Relaxed crystal structures

MnFe3Si4 (R3), relaxed in PBEsol:
{"group": "R3", "cell": {"a": 6.245, "c": 7.658}, "sites": [["Mn", "3a", 0, 0, 0], ["Fe", "9b", 0.0167, 0.7565, 0.4843], ["Si", "3a", 0, 0, 0.7036], ["Si", "9b", 0.106, 0.3973, 0.9165]]}
